Relaxed structures: AgSe2O5

In AgSe2O5, every Se atom was replaced by S or Te. Each began in the structure of AgSe2O5, and the atoms and the lattice relaxed within its symmetry.

AgS2O5 (C2/c), unstable to distortion according to a learned potential, relaxed in rev-vdW-DF2 (VASP):
{"group": "C2/c", "cell": {"a": 12.446, "b": 5.62, "c": 7.561, "beta": 109.35}, "sites": [["Ag", "4a", 0, 0, 0], ["O", "4e", 0, 0.4505, 0.75], ["O", "8f", 0.1261, 0.2562, 0.4849], ["O", "8f", 0.1293, 0.2533, 0.1591], ["S", "8f", 0.1299, 0.4052, 0.3222]]}

AgTe2O5 (C2/c), relaxed in rev-vdW-DF2 (VASP):
{"group": "C2/c", "cell": {"a": 12.48, "b": 5.447, "c": 7.693, "beta": 112.74}, "sites": [["Ag", "4a", 0, 0, 0], ["O", "4e", 0, 0.4086, 0.75], ["O", "8f", 0.1401, 0.2545, 0.1404], ["O", "8f", 0.1462, 0.2247, 0.5162], ["Te", "8f", 0.1626, 0.4706, 0.346]]}

AgTe2O5 (C2/c), held on the lattice of AgSe2O5, relaxed in r2SCAN+D3(BJ) (VASP):
{"group": "C2/c", "cell": {"a": 12.321, "b": 5.581, "c": 7.436, "beta": 110.45}, "sites": [["Ag", "4a", 0, 0, 0], ["O", "4e", 0, 0.4137, 0.75], ["O", "8f", 0.1358, 0.2519, 0.1376], ["O", "8f", 0.1419, 0.2366, 0.5206], ["Te", "8f", 0.158, 0.4637, 0.3421]]}

AgTe2O5 (C2/c), held on the lattice of AgSe2O5, relaxed in rev-vdW-DF2 (VASP):
{"group": "C2/c", "cell": {"a": 12.294, "b": 5.647, "c": 7.419, "beta": 110.03}, "sites": [["Ag", "4a", 0, 0, 0], ["O", "4e", 0, 0.4173, 0.75], ["O", "8f", 0.1392, 0.2496, 0.1333], ["O", "8f", 0.1433, 0.2333, 0.5231], ["Te", "8f", 0.1607, 0.4635, 0.3413]]}
